Relaxed structures from a DFT study of a neutral C atom on N's site in clean GaN(0001)-2×2 with Ga adatoms

They can include metastable forms and reference structures, such as a clean host or a free molecule. Learned potentials proposed many of the starting structures, and made any amorphous part.

A slab (B3CF9Ga63H9N59, net moment 1 μB), relaxed in r2SCAN+rVV10 with the first 45 atoms held:
144
Lattice="11.0051 0 0 -5.5026 9.5307 0 0 0 27.5" pbc="T T F"
F 0.544 0.077 6
F 2.546 1.078 6
F 7.915 2.021 6
F 6.047 3.254 6
F 8.049 4.255 6
F 2.412 5.198 6
F 0.545 6.431 6
F 2.546 7.432 6
F -3.091 8.375 6
B 1.834 0 6.457
B 7.337 3.177 6.457
B 1.834 6.354 6.457
H 7.337 0 6.987
H -0.917 1.588 6.987
H 4.586 1.588 6.987
H 1.834 3.177 6.987
H -0.917 4.765 6.987
H 4.585 4.765 6.987
H -3.668 6.354 6.987
H -0.917 7.942 6.987
H 4.585 7.942 6.987
N 1.834 0 7.997
N 7.337 0 7.997
N -0.917 1.588 7.997
N 4.586 1.588 7.997
N 1.834 3.177 7.997
N 7.337 3.177 7.997
N -0.917 4.765 7.997
N 4.585 4.765 7.997
N -3.668 6.354 7.997
N 1.834 6.354 7.997
N -0.917 7.942 7.997
N 4.585 7.942 7.997
Ga 3.668 0 8.635
Ga 9.171 0 8.635
Ga 0.917 1.588 8.635
Ga 6.42 1.588 8.635
Ga -1.834 3.177 8.635
Ga 3.668 3.177 8.635
Ga 0.917 4.765 8.635
Ga 6.42 4.765 8.635
Ga -1.834 6.354 8.635
Ga 3.668 6.354 8.635
Ga -4.585 7.942 8.635
Ga 0.917 7.942 8.635
N 3.675 0 10.579
N 9.171 0 10.57
N 0.914 1.594 10.576
N 6.417 1.583 10.579
N -1.828 3.177 10.578
N 3.668 3.178 10.571
N 0.915 4.759 10.579
N 6.416 4.771 10.575
N -1.835 6.355 10.571
N 3.674 6.353 10.579
N 0.913 7.947 10.575
N 6.418 7.937 10.579
Ga 1.833 0.003 11.214
Ga -0.914 1.59 11.229
Ga 4.586 1.587 11.229
Ga 1.832 3.174 11.231
Ga 7.335 3.18 11.212
Ga -0.916 4.765 11.228
Ga 4.589 4.766 11.231
Ga 1.833 6.357 11.214
Ga 7.334 6.351 11.23
Ga -0.914 7.944 11.231
Ga 4.586 7.941 11.228
Ga 1.831 9.527 11.228
N 1.831 0.006 13.163
N -0.913 1.587 13.17
N 4.585 1.59 13.168
N 1.833 3.171 13.172
N 7.334 3.184 13.159
N -0.918 4.768 13.168
N 4.59 4.764 13.172
N 7.335 6.348 13.172
N 1.831 6.36 13.163
N -0.912 7.942 13.172
N 4.585 7.942 13.168
N 1.833 9.523 13.168
Ga 3.667 0 13.811
Ga 9.169 0.001 13.809
Ga 0.916 1.587 13.834
Ga 6.425 1.59 13.803
Ga 3.669 3.177 13.816
Ga 9.167 3.176 13.804
Ga 0.92 4.767 13.805
Ga 6.42 4.763 13.837
Ga -1.836 6.357 13.811
Ga 3.665 6.351 13.806
Ga -4.583 7.943 13.805
Ga 0.917 7.942 13.836
N 9.17 0.003 15.742
N 6.437 1.589 15.73
N 3.665 3.182 15.749
N 9.17 3.174 15.739
N 0.921 4.767 15.741
N 3.663 6.35 15.743
N -1.839 6.358 15.746
N -4.582 7.941 15.741
N -1.838 9.526 15.746
N 0.913 1.588 15.803
N 6.417 4.765 15.807
N 0.915 7.943 15.807
Ga 7.354 0.029 16.413
Ga 4.603 1.588 16.429
Ga 10.052 1.589 16.409
Ga 7.354 3.148 16.413
Ga 1.843 3.203 16.404
Ga -0.918 4.765 16.391
Ga 4.553 4.768 16.41
Ga 1.848 6.328 16.413
Ga -3.655 6.381 16.414
Ga -0.949 7.941 16.41
Ga 4.584 7.942 16.391
Ga -3.659 9.505 16.404
N -0.918 4.772 18.26
N 4.584 7.935 18.26
N 7.38 0.009 18.384
C 4.623 1.588 18.356
N 10.049 1.588 18.381
N 1.808 3.215 18.389
N 7.38 3.169 18.384
N 4.546 4.782 18.4
N 1.842 6.332 18.384
N -3.661 6.376 18.383
N -0.957 7.926 18.4
N -3.695 9.492 18.389
Ga 0.898 1.589 18.703
Ga 6.416 4.76 18.695
Ga 0.914 7.948 18.694
Ga 3.647 0.032 19.021
Ga 3.648 3.144 19.019
Ga 6.446 1.589 19.135
Ga -1.811 3.206 19.138
Ga 0.874 4.787 19.146
Ga -1.834 6.318 19.143
Ga 3.668 6.39 19.144
Ga 6.376 7.921 19.147
Ga 3.691 9.502 19.138
Ga -0.926 4.762 20.804
Ga 4.577 7.946 20.804
Ga 4.681 1.586 20.895

A slab (B3CF9Ga63H9N59, net moment 1 μB), relaxed in r2SCAN+rVV10 with the first 45 atoms held:
144
Lattice="11.0051 0 0 -5.5026 9.5307 0 0 0 27.5" pbc="T T F"
F 0.544 0.077 6
F 2.546 1.078 6
F 7.915 2.021 6
F 6.047 3.254 6
F 8.049 4.255 6
F 2.412 5.198 6
F 0.545 6.431 6
F 2.546 7.432 6
F -3.091 8.375 6
B 1.834 0 6.457
B 7.337 3.177 6.457
B 1.834 6.354 6.457
H 7.337 0 6.987
H -0.917 1.588 6.987
H 4.586 1.588 6.987
H 1.834 3.177 6.987
H -0.917 4.765 6.987
H 4.585 4.765 6.987
H -3.668 6.354 6.987
H -0.917 7.942 6.987
H 4.585 7.942 6.987
N 1.834 0 7.997
N 7.337 0 7.997
N -0.917 1.588 7.997
N 4.586 1.588 7.997
N 1.834 3.177 7.997
N 7.337 3.177 7.997
N -0.917 4.765 7.997
N 4.585 4.765 7.997
N -3.668 6.354 7.997
N 1.834 6.354 7.997
N -0.917 7.942 7.997
N 4.585 7.942 7.997
Ga 3.668 0 8.635
Ga 9.171 0 8.635
Ga 0.917 1.588 8.635
Ga 6.42 1.588 8.635
Ga -1.834 3.177 8.635
Ga 3.668 3.177 8.635
Ga 0.917 4.765 8.635
Ga 6.42 4.765 8.635
Ga -1.834 6.354 8.635
Ga 3.668 6.354 8.635
Ga -4.585 7.942 8.635
Ga 0.917 7.942 8.635
N 3.675 0 10.579
N 9.17 0.001 10.57
N 0.914 1.595 10.575
N 6.417 1.583 10.58
N -1.828 3.177 10.578
N 3.668 3.177 10.571
N 0.915 4.759 10.578
N 6.416 4.771 10.576
N -1.834 6.355 10.57
N 3.674 6.352 10.579
N 0.914 7.947 10.576
N 6.417 7.937 10.578
Ga 1.833 0.004 11.212
Ga -0.914 1.59 11.229
Ga 4.586 1.588 11.231
Ga 1.832 3.175 11.232
Ga 7.337 3.179 11.213
Ga -0.915 4.764 11.229
Ga 4.587 4.765 11.231
Ga 1.832 6.355 11.215
Ga 7.335 6.352 11.227
Ga -0.914 7.944 11.23
Ga 4.585 7.94 11.227
Ga 1.831 9.528 11.23
N 1.831 0.007 13.159
N -0.912 1.588 13.167
N 4.584 1.59 13.173
N 1.834 3.172 13.171
N 7.337 3.181 13.162
N -0.915 4.766 13.167
N 4.589 4.762 13.174
N 7.336 6.35 13.168
N 1.83 6.358 13.164
N -0.912 7.943 13.171
N 4.582 7.942 13.166
N 1.832 9.525 13.171
Ga 9.171 0.004 13.809
Ga 0.917 1.59 13.839
Ga 6.424 1.59 13.803
Ga -1.832 3.176 13.808
Ga 3.662 3.178 13.822
Ga 0.922 4.763 13.816
Ga 6.422 4.764 13.827
Ga -1.833 6.354 13.808
Ga 3.663 6.351 13.807
Ga -4.584 7.946 13.798
Ga 0.918 7.939 13.835
Ga -1.841 9.528 13.806
N 9.168 0.005 15.742
N 6.43 1.59 15.744
N -1.83 3.175 15.745
N 0.924 4.762 15.747
N 3.663 6.346 15.746
N -1.835 6.358 15.741
N -4.586 7.947 15.731
N -1.843 9.526 15.748
N 0.91 1.589 15.792
N 3.666 3.178 15.761
N 6.426 4.768 15.793
N 0.916 7.942 15.803
Ga 7.356 0.021 16.403
Ga 4.591 1.581 16.369
Ga 10.06 1.588 16.425
Ga 7.363 3.158 16.4
Ga -0.911 4.768 16.404
Ga 4.568 4.77 16.398
Ga 1.845 6.322 16.421
Ga -3.654 6.39 16.395
Ga -0.95 7.939 16.408
Ga 4.583 7.942 16.385
Ga -3.672 9.513 16.41
Ga 1.832 3.196 16.484
N 4.626 1.567 18.281
N -0.937 4.794 18.277
N 4.572 7.936 18.257
N 7.349 0.03 18.38
N 10.028 1.574 18.39
N 7.369 3.17 18.374
N 4.602 4.774 18.393
N -3.661 6.401 18.355
N 1.842 6.362 18.389
N -0.957 7.953 18.383
N -3.683 9.485 18.377
C 1.834 3.211 18.512
Ga 6.459 4.787 18.697
Ga 0.904 7.956 18.698
Ga 0.89 1.581 18.762
Ga 3.698 3.149 18.928
Ga 3.631 0.01 19.085
Ga 6.448 1.615 19.083
Ga 0.874 4.796 19.144
Ga 3.67 6.377 19.14
Ga 6.375 7.932 19.125
Ga 3.677 9.5 19.132
Ga -1.799 3.215 19.161
Ga -1.856 6.346 19.155
Ga 4.698 1.417 20.808
Ga -0.927 4.828 20.816
Ga 4.581 7.938 20.791

A slab (B3CF9Ga63H9N59, net moment 1 μB), relaxed in r2SCAN+rVV10 with the first 45 atoms held:
144
Lattice="11.0051 0 0 -5.5026 9.5307 0 0 0 27.5" pbc="T T F"
F 0.544 0.077 6
F 2.546 1.078 6
F 7.915 2.021 6
F 6.047 3.254 6
F 8.049 4.255 6
F 2.412 5.198 6
F 0.545 6.431 6
F 2.546 7.432 6
F -3.091 8.375 6
B 1.834 0 6.457
B 7.337 3.177 6.457
B 1.834 6.354 6.457
H 7.337 0 6.987
H -0.917 1.588 6.987
H 4.586 1.588 6.987
H 1.834 3.177 6.987
H -0.917 4.765 6.987
H 4.585 4.765 6.987
H -3.668 6.354 6.987
H -0.917 7.942 6.987
H 4.585 7.942 6.987
N 1.834 0 7.997
N 7.337 0 7.997
N -0.917 1.588 7.997
N 4.586 1.588 7.997
N 1.834 3.177 7.997
N 7.337 3.177 7.997
N -0.917 4.765 7.997
N 4.585 4.765 7.997
N -3.668 6.354 7.997
N 1.834 6.354 7.997
N -0.917 7.942 7.997
N 4.585 7.942 7.997
Ga 3.668 0 8.635
Ga 9.171 0 8.635
Ga 0.917 1.588 8.635
Ga 6.42 1.588 8.635
Ga -1.834 3.177 8.635
Ga 3.668 3.177 8.635
Ga 0.917 4.765 8.635
Ga 6.42 4.765 8.635
Ga -1.834 6.354 8.635
Ga 3.668 6.354 8.635
Ga -4.585 7.942 8.635
Ga 0.917 7.942 8.635
N 9.17 0.001 10.572
N 0.912 1.592 10.574
N 6.42 1.582 10.578
N -1.829 3.177 10.581
N 3.668 3.177 10.567
N 0.914 4.762 10.577
N 6.418 4.771 10.574
N -1.834 6.355 10.572
N 3.673 6.355 10.577
N 0.914 7.947 10.578
N 6.418 7.937 10.581
N -1.829 9.528 10.578
Ga 1.834 0.004 11.215
Ga -0.914 1.59 11.23
Ga 4.586 1.587 11.227
Ga 1.832 3.175 11.228
Ga 7.333 3.179 11.215
Ga -0.915 4.764 11.228
Ga 4.588 4.767 11.228
Ga 1.834 6.355 11.216
Ga 7.334 6.351 11.23
Ga -0.913 7.944 11.231
Ga 4.586 7.94 11.228
Ga 1.831 9.528 11.231
N 1.833 0.009 13.169
N -0.916 1.587 13.173
N 4.589 1.583 13.155
N 1.825 3.172 13.157
N 7.33 3.182 13.169
N -0.92 4.767 13.169
N 4.594 4.771 13.157
N -3.668 6.352 13.173
N 1.833 6.356 13.17
N -0.909 7.939 13.176
N 4.586 7.945 13.169
N 1.833 9.522 13.176
Ga 3.671 0.002 13.806
Ga 9.17 0.001 13.808
Ga 0.918 1.596 13.833
Ga 6.416 1.587 13.806
Ga 3.667 3.179 13.85
Ga 9.165 3.177 13.802
Ga 0.921 4.76 13.808
Ga 6.413 4.768 13.833
Ga 3.671 6.348 13.808
Ga -1.834 6.355 13.808
Ga -4.582 7.947 13.802
Ga 0.92 7.936 13.837
N 9.168 0.002 15.748
N 9.16 3.176 15.744
N -1.835 6.357 15.748
N -4.579 7.952 15.744
N 0.882 1.58 15.812
N 6.448 1.568 15.754
C 3.669 3.177 15.798
N 0.892 4.773 15.752
N 6.444 4.792 15.812
N 3.674 6.379 15.752
N 0.923 7.932 15.819
N -1.83 9.495 15.754
Ga 7.362 0.013 16.404
Ga 4.589 1.582 16.355
Ga 10.039 1.59 16.402
Ga 1.841 3.202 16.384
Ga 7.342 3.158 16.389
Ga -0.929 4.766 16.389
Ga 4.561 4.772 16.384
Ga 1.86 6.309 16.406
Ga -3.645 6.397 16.402
Ga -0.941 7.927 16.404
Ga 4.591 7.953 16.389
Ga -3.654 9.517 16.389
N 4.612 1.542 18.307
N -0.917 4.769 18.27
N 4.583 7.944 18.27
N 7.353 0.024 18.398
N 10.039 1.592 18.384
N 1.819 3.193 18.445
N 7.355 3.167 18.379
N 4.579 4.787 18.444
N 1.853 6.321 18.394
N -3.647 6.398 18.384
N -0.946 7.94 18.398
N -3.669 9.51 18.38
Ga 0.887 1.581 18.697
Ga 6.442 4.788 18.697
Ga 0.922 7.934 18.687
Ga 3.689 3.142 18.852
Ga 6.439 1.61 19.096
Ga -1.815 3.208 19.138
Ga -1.826 6.329 19.147
Ga 6.383 7.942 19.138
Ga -1.862 9.525 19.099
Ga 3.686 9.511 19.147
Ga 0.877 4.781 19.163
Ga 3.675 6.396 19.163
Ga 4.678 1.43 20.825
Ga -0.938 4.772 20.812
Ga 4.59 7.963 20.812

A slab (B3CF9Ga63H9N59, net moment 1 μB), relaxed in r2SCAN+rVV10 with the first 45 atoms held:
144
Lattice="11.0051 0 0 -5.5026 9.5307 0 0 0 27.5" pbc="T T F"
F 0.544 0.077 6
F 2.546 1.078 6
F 7.915 2.021 6
F 6.047 3.254 6
F 8.049 4.255 6
F 2.412 5.198 6
F 0.545 6.431 6
F 2.546 7.432 6
F -3.091 8.375 6
B 1.834 0 6.457
B 7.337 3.177 6.457
B 1.834 6.354 6.457
H 7.337 0 6.987
H -0.917 1.588 6.987
H 4.586 1.588 6.987
H 1.834 3.177 6.987
H -0.917 4.765 6.987
H 4.585 4.765 6.987
H -3.668 6.354 6.987
H -0.917 7.942 6.987
H 4.585 7.942 6.987
N 1.834 0 7.997
N 7.337 0 7.997
N -0.917 1.588 7.997
N 4.586 1.588 7.997
N 1.834 3.177 7.997
N 7.337 3.177 7.997
N -0.917 4.765 7.997
N 4.585 4.765 7.997
N -3.668 6.354 7.997
N 1.834 6.354 7.997
N -0.917 7.942 7.997
N 4.585 7.942 7.997
Ga 3.668 0 8.635
Ga 9.171 0 8.635
Ga 0.917 1.588 8.635
Ga 6.42 1.588 8.635
Ga -1.834 3.177 8.635
Ga 3.668 3.177 8.635
Ga 0.917 4.765 8.635
Ga 6.42 4.765 8.635
Ga -1.834 6.354 8.635
Ga 3.668 6.354 8.635
Ga -4.585 7.942 8.635
Ga 0.917 7.942 8.635
N 3.676 0 10.579
N 9.169 0 10.569
N 0.914 1.595 10.572
N 6.416 1.583 10.581
N -1.829 3.178 10.578
N 3.669 3.177 10.571
N 0.915 4.76 10.578
N 6.415 4.771 10.577
N -1.834 6.354 10.571
N 3.675 6.353 10.58
N 0.914 7.948 10.576
N 6.417 7.936 10.578
Ga 1.831 0.004 11.215
Ga -0.912 1.59 11.23
Ga 4.584 1.587 11.231
Ga 1.831 3.173 11.233
Ga 7.336 3.179 11.212
Ga -0.915 4.763 11.227
Ga 4.588 4.766 11.231
Ga 1.833 6.356 11.213
Ga 7.334 6.352 11.227
Ga -0.914 7.944 11.229
Ga 4.586 7.942 11.227
Ga 1.832 9.528 11.229
N 1.832 0.002 13.153
N -0.917 1.587 13.16
N 4.582 1.589 13.178
N 1.835 3.175 13.166
N 7.331 3.182 13.164
N -0.915 4.764 13.169
N 4.591 4.766 13.177
N 7.338 6.347 13.17
N 1.833 6.363 13.164
N -0.91 7.938 13.173
N 4.585 7.946 13.169
N 1.828 9.526 13.173
Ga 9.171 0.008 13.809
Ga 6.422 1.59 13.801
Ga 3.661 3.181 13.813
Ga 9.171 3.17 13.802
Ga 0.924 4.765 13.804
Ga 6.423 4.766 13.827
Ga -1.833 6.351 13.807
Ga 3.666 6.358 13.803
Ga -4.58 7.947 13.802
Ga 0.918 7.941 13.834
Ga -1.846 9.523 13.802
Ga 0.914 1.587 13.889
N 9.14 3.186 15.74
N 0.928 4.799 15.744
N -1.83 6.35 15.748
N 3.67 6.358 15.748
N 6.426 7.911 15.739
N -1.816 9.501 15.747
N 3.634 9.523 15.746
N 6.42 1.589 15.752
N 3.692 3.199 15.767
N 6.424 4.77 15.804
N 0.918 7.941 15.812
C 0.909 1.587 15.875
Ga 7.344 0.021 16.404
Ga 4.577 1.573 16.35
Ga 10.038 1.589 16.397
Ga 1.837 3.211 16.38
Ga 7.346 3.16 16.393
Ga -0.91 4.753 16.383
Ga 4.572 4.788 16.388
Ga 1.857 6.335 16.411
Ga -3.644 6.378 16.402
Ga -0.939 7.925 16.403
Ga 4.592 7.956 16.384
Ga -3.66 9.493 16.386
N 4.592 1.566 18.278
N -0.906 4.763 18.265
N 4.581 7.941 18.266
N 7.342 0.029 18.398
N 10.011 1.589 18.409
N 1.856 3.221 18.428
N 7.356 3.174 18.379
N 4.573 4.769 18.397
N 1.851 6.33 18.389
N -3.647 6.388 18.382
N -0.944 7.942 18.394
N -3.661 9.475 18.401
Ga 0.892 1.582 18.522
Ga 6.439 4.787 18.695
Ga 0.92 7.936 18.695
Ga 3.688 3.147 18.923
Ga 6.437 1.622 19.077
Ga -1.808 3.205 19.145
Ga -1.82 6.325 19.143
Ga 6.382 7.933 19.144
Ga -1.871 9.524 19.079
Ga 3.684 9.506 19.146
Ga 0.888 4.78 19.158
Ga 3.672 6.387 19.158
Ga 4.692 1.407 20.801
Ga -0.928 4.776 20.808
Ga 4.584 7.942 20.809

A slab (B3CF9Ga63H9N59, net moment 1 μB), relaxed in r2SCAN+rVV10 with the first 45 atoms held:
144
Lattice="11.0051 0 0 -5.5026 9.5307 0 0 0 27.5" pbc="T T F"
F 0.544 0.077 6
F 2.546 1.078 6
F 7.915 2.021 6
F 6.047 3.254 6
F 8.049 4.255 6
F 2.412 5.198 6
F 0.545 6.431 6
F 2.546 7.432 6
F -3.091 8.375 6
B 1.834 0 6.457
B 7.337 3.177 6.457
B 1.834 6.354 6.457
H 7.337 0 6.987
H -0.917 1.588 6.987
H 4.586 1.588 6.987
H 1.834 3.177 6.987
H -0.917 4.765 6.987
H 4.585 4.765 6.987
H -3.668 6.354 6.987
H -0.917 7.942 6.987
H 4.585 7.942 6.987
N 1.834 0 7.997
N 7.337 0 7.997
N -0.917 1.588 7.997
N 4.586 1.588 7.997
N 1.834 3.177 7.997
N 7.337 3.177 7.997
N -0.917 4.765 7.997
N 4.585 4.765 7.997
N -3.668 6.354 7.997
N 1.834 6.354 7.997
N -0.917 7.942 7.997
N 4.585 7.942 7.997
Ga 3.668 0 8.635
Ga 9.171 0 8.635
Ga 0.917 1.588 8.635
Ga 6.42 1.588 8.635
Ga -1.834 3.177 8.635
Ga 3.668 3.177 8.635
Ga 0.917 4.765 8.635
Ga 6.42 4.765 8.635
Ga -1.834 6.354 8.635
Ga 3.668 6.354 8.635
Ga -4.585 7.942 8.635
Ga 0.917 7.942 8.635
N 9.173 0.001 10.574
N 0.918 1.594 10.582
N 6.428 1.582 10.563
N -1.825 3.176 10.583
N 3.663 3.187 10.556
N 0.914 4.762 10.584
N 6.414 4.767 10.583
N -1.836 6.352 10.574
N 3.673 6.355 10.584
N 6.416 7.934 10.583
N 0.912 7.95 10.582
N -1.832 9.521 10.563
Ga 1.843 0 11.214
Ga 7.331 0.006 11.231
Ga -0.91 1.589 11.226
Ga 1.842 3.176 11.233
Ga 7.332 3.17 11.214
Ga -0.916 4.764 11.225
Ga 4.582 4.759 11.233
Ga 7.332 6.347 11.226
Ga 1.831 6.36 11.211
Ga 4.586 7.941 11.225
Ga -0.919 7.95 11.231
Ga 4.586 1.587 11.259
N -0.905 1.587 13.179
C 4.585 1.589 13.196
N 1.813 3.193 13.187
N 7.362 3.19 13.173
N -0.917 4.767 13.173
N 4.582 4.792 13.187
N 7.332 6.342 13.179
N 1.827 6.367 13.173
N -0.919 7.913 13.182
N 4.584 7.943 13.173
N -3.692 9.515 13.173
N 1.86 9.517 13.182
Ga 3.672 0.009 13.789
Ga 9.18 0.001 13.799
Ga 0.931 1.586 13.812
Ga 6.41 1.59 13.789
Ga -1.825 3.176 13.792
Ga 3.675 3.165 13.8
Ga 0.914 4.777 13.794
Ga 6.415 4.752 13.812
Ga -1.839 6.347 13.799
Ga 3.66 6.363 13.794
Ga 6.416 7.934 13.792
Ga 0.91 7.954 13.818
N -1.828 3.177 15.748
N 6.417 7.937 15.747
N 9.174 0.001 15.753
N 0.913 1.587 15.814
N 6.452 1.589 15.778
N 3.658 3.196 15.801
N 0.917 4.772 15.752
N 6.423 4.768 15.814
N -1.837 6.351 15.753
N 3.663 6.357 15.752
N 0.917 7.943 15.822
N -1.851 9.503 15.778
Ga 4.595 1.572 16.309
Ga 7.362 0.022 16.398
Ga 10.052 1.589 16.394
Ga 1.831 3.206 16.382
Ga 7.363 3.158 16.389
Ga -0.917 4.766 16.385
Ga 4.563 4.783 16.382
Ga 1.85 6.327 16.402
Ga -3.651 6.386 16.394
Ga -0.949 7.932 16.398
Ga 4.585 7.943 16.385
Ga -3.665 9.498 16.389
N 4.599 1.564 18.263
N -0.91 4.768 18.269
N 4.58 7.937 18.269
N 7.352 0.026 18.403
N 10.043 1.59 18.384
N 1.836 3.194 18.407
N 7.365 3.174 18.386
N 4.57 4.773 18.407
N 1.851 6.324 18.39
N -3.647 6.394 18.385
N -0.947 7.941 18.403
N -3.68 9.505 18.386
Ga 0.89 1.582 18.683
Ga 6.439 4.787 18.684
Ga 0.92 7.937 18.682
Ga 3.69 3.141 18.893
Ga 3.636 0.003 19.064
Ga 6.432 1.619 19.06
Ga -1.806 3.206 19.141
Ga -1.821 6.325 19.141
Ga 6.381 7.933 19.141
Ga 3.687 9.505 19.142
Ga 0.885 4.781 19.155
Ga 3.671 6.39 19.155
Ga 4.683 1.415 20.797
Ga -0.925 4.767 20.811
Ga 4.588 7.95 20.811

A slab (B3CF9Ga63H9N59, net moment 1 μB), relaxed in r2SCAN+rVV10 with the first 45 atoms held:
144
Lattice="11.0051 0 0 -5.5026 9.5307 0 0 0 27.5" pbc="T T F"
F 0.544 0.077 6
F 2.546 1.078 6
F 7.915 2.021 6
F 6.047 3.254 6
F 8.049 4.255 6
F 2.412 5.198 6
F 0.545 6.431 6
F 2.546 7.432 6
F -3.091 8.375 6
B 1.834 0 6.457
B 7.337 3.177 6.457
B 1.834 6.354 6.457
H 7.337 0 6.987
H -0.917 1.588 6.987
H 4.586 1.588 6.987
H 1.834 3.177 6.987
H -0.917 4.765 6.987
H 4.585 4.765 6.987
H -3.668 6.354 6.987
H -0.917 7.942 6.987
H 4.585 7.942 6.987
N 1.834 0 7.997
N 7.337 0 7.997
N -0.917 1.588 7.997
N 4.586 1.588 7.997
N 1.834 3.177 7.997
N 7.337 3.177 7.997
N -0.917 4.765 7.997
N 4.585 4.765 7.997
N -3.668 6.354 7.997
N 1.834 6.354 7.997
N -0.917 7.942 7.997
N 4.585 7.942 7.997
Ga 3.668 0 8.635
Ga 9.171 0 8.635
Ga 0.917 1.588 8.635
Ga 6.42 1.588 8.635
Ga -1.834 3.177 8.635
Ga 3.668 3.177 8.635
Ga 0.917 4.765 8.635
Ga 6.42 4.765 8.635
Ga -1.834 6.354 8.635
Ga 3.668 6.354 8.635
Ga -4.585 7.942 8.635
Ga 0.917 7.942 8.635
N 3.673 0.003 10.587
N 0.907 1.585 10.56
N 6.42 1.583 10.584
N -1.825 3.177 10.585
N 3.679 3.178 10.556
N 0.91 4.768 10.563
N 6.418 4.771 10.58
N 3.672 6.349 10.586
N -1.836 6.358 10.574
N 0.911 7.95 10.579
N 6.415 7.934 10.583
N 3.665 9.528 10.574
Ga 1.825 0.009 11.214
Ga -0.906 1.587 11.23
Ga 4.583 1.597 11.232
Ga 7.34 3.18 11.21
Ga -0.907 4.767 11.228
Ga 4.585 4.757 11.233
Ga 1.826 6.349 11.215
Ga 7.334 6.352 11.226
Ga -0.916 7.947 11.227
Ga 4.583 7.937 11.225
Ga 1.831 9.527 11.228
Ga 1.831 3.173 11.261
N 4.613 1.583 13.184
N 10.071 1.566 13.18
C 1.833 3.172 13.199
N 7.343 3.183 13.172
N -0.937 4.789 13.175
N 4.618 4.771 13.187
N 7.336 6.35 13.177
N 1.823 6.388 13.174
N -0.915 7.949 13.181
N 4.579 7.935 13.175
N -3.681 9.507 13.173
N 1.832 9.525 13.18
Ga 3.656 0.01 13.785
Ga 0.922 1.6 13.815
Ga 6.436 1.591 13.792
Ga -1.819 3.178 13.786
Ga 3.653 3.179 13.8
Ga 0.926 4.757 13.791
Ga 6.432 4.767 13.819
Ga 3.656 6.341 13.789
Ga -1.839 6.364 13.799
Ga 0.913 7.949 13.825
Ga 6.414 7.934 13.792
Ga 3.663 9.523 13.799
N -1.833 3.179 15.743
N 6.418 7.938 15.747
N 6.436 1.591 15.756
N 3.69 3.18 15.8
N 0.91 4.79 15.772
N 6.43 4.774 15.817
N -1.838 6.365 15.753
N 3.664 6.351 15.75
N 0.916 7.948 15.825
N -1.84 9.527 15.751
N 3.661 9.529 15.753
N 0.9 1.573 15.852
Ga 4.598 1.575 16.349
Ga 1.834 3.207 16.339
Ga 7.357 0.024 16.4
Ga 10.042 1.588 16.398
Ga 7.363 3.161 16.386
Ga -0.918 4.772 16.384
Ga 4.569 4.782 16.383
Ga 1.849 6.329 16.408
Ga -3.649 6.391 16.4
Ga -0.948 7.941 16.395
Ga 4.583 7.942 16.382
Ga -3.664 9.498 16.388
N 4.6 1.563 18.283
N -0.918 4.77 18.27
N 4.579 7.941 18.267
N 7.348 0.033 18.4
N 10.035 1.593 18.389
N 1.84 3.201 18.389
N 7.36 3.172 18.38
N 4.57 4.774 18.408
N 1.851 6.332 18.398
N -3.649 6.396 18.388
N -0.951 7.949 18.396
N -3.672 9.502 18.384
Ga 0.891 1.587 18.642
Ga 6.439 4.788 18.684
Ga 0.917 7.942 18.683
Ga 3.682 3.146 18.894
Ga 3.633 0 19.082
Ga 6.437 1.622 19.078
Ga -1.81 3.209 19.144
Ga 0.883 4.779 19.141
Ga -1.821 6.329 19.144
Ga 6.38 7.938 19.141
Ga 3.686 9.508 19.143
Ga 3.672 6.393 19.158
Ga 4.682 1.424 20.803
Ga -0.919 4.771 20.81
Ga 4.587 7.953 20.811
